Relaxed crystal structures

Ba2YIrO6 (Fm-3m), relaxed in r2SCAN:
{"group": "Fm-3m", "cell": {"a": 8.355}, "sites": [["Ba", "8c", 0.25, 0.25, 0.25], ["Y", "4a", 0, 0, 0], ["Ir", "4b", 0.5, 0.5, 0.5], ["O", "24e", 0.2649, 0, 0]]}

BaNbO3 (Pm-3m), relaxed in HSE06:
{"group": "Pm-3m", "cell": {"a": 4.08}, "sites": [["Ba", "1a", 0, 0, 0], ["Nb", "1b", 0.5, 0.5, 0.5], ["O", "3c", 0, 0.5, 0.5]]}

KBaBi2O6 (Fm-3m), relaxed in r2SCAN:
{"group": "Fm-3m", "cell": {"a": 8.542}, "sites": [["Ba", "4a", 0, 0, 0], ["K", "4b", 0.5, 0.5, 0.5], ["Bi", "8c", 0.25, 0.25, 0.25], ["O", "24d", 0, 0.25, 0.25]]}

KBaSb2O6 (Fm-3m), relaxed in r2SCAN:
{"group": "Fm-3m", "cell": {"a": 8.219}, "sites": [["Ba", "4a", 0, 0, 0], ["K", "4b", 0.5, 0.5, 0.5], ["Sb", "8c", 0.25, 0.25, 0.25], ["O", "24d", 0, 0.25, 0.25]]}

KBaTa2O6 (Fm-3m), relaxed in r2SCAN:
{"group": "Fm-3m", "cell": {"a": 8.084}, "sites": [["Ba", "4a", 0, 0, 0], ["K", "4b", 0.5, 0.5, 0.5], ["Ta", "8c", 0.25, 0.25, 0.25], ["O", "24d", 0, 0.25, 0.25]]}

BaSrNb2O6 (Fm-3m), relaxed in r2SCAN:
{"group": "Fm-3m", "cell": {"a": 8.139}, "sites": [["Ba", "4a", 0, 0, 0], ["Sr", "4b", 0.5, 0.5, 0.5], ["Nb", "8c", 0.25, 0.25, 0.25], ["O", "24d", 0, 0.25, 0.25]]}

BaSrNb2O6 (Fm-3m), relaxed in PBEsol:
{"group": "Fm-3m", "cell": {"a": 8.093}, "sites": [["Ba", "4a", 0, 0, 0], ["Sr", "4b", 0.5, 0.5, 0.5], ["Nb", "8c", 0.25, 0.25, 0.25], ["O", "24d", 0, 0.25, 0.25]]}

BaCaNb2O6 (Imm2), relaxed in r2SCAN:
{"group": "Imm2", "cell": {"a": 5.732, "b": 8.042, "c": 5.727}, "sites": [["Ba", "2a", 0, 0, 0.5], ["Ca", "2b", 0, 0.5, 0.4811], ["Nb", "4d", 0, 0.2501, 0.0009], ["O", "2a", 0, 0, 0.0352], ["O", "2b", 0, 0.5, 0.9397], ["O", "8e", 0.2415, 0.2765, 0.2597]]}

BaSrNb2O6 (P4/mmm), relaxed in r2SCAN:
{"group": "P4/mmm", "cell": {"a": 4.071, "c": 8.126}, "sites": [["Ba", "1a", 0, 0, 0], ["Sr", "1b", 0, 0, 0.5], ["Nb", "2h", 0.5, 0.5, 0.2535], ["O", "1c", 0.5, 0.5, 0], ["O", "1d", 0.5, 0.5, 0.5], ["O", "4i", 0, 0.5, 0.2569]]}

BaSrNb2O6 (P4/mmm), relaxed in r2SCAN:
{"group": "P4/mmm", "cell": {"a": 5.752, "c": 4.07}, "sites": [["Ba", "1a", 0, 0, 0], ["Sr", "1c", 0.5, 0.5, 0], ["Nb", "2e", 0, 0.5, 0.5], ["O", "2f", 0, 0.5, 0], ["O", "4k", 0.2538, 0.2538, 0.5]]}
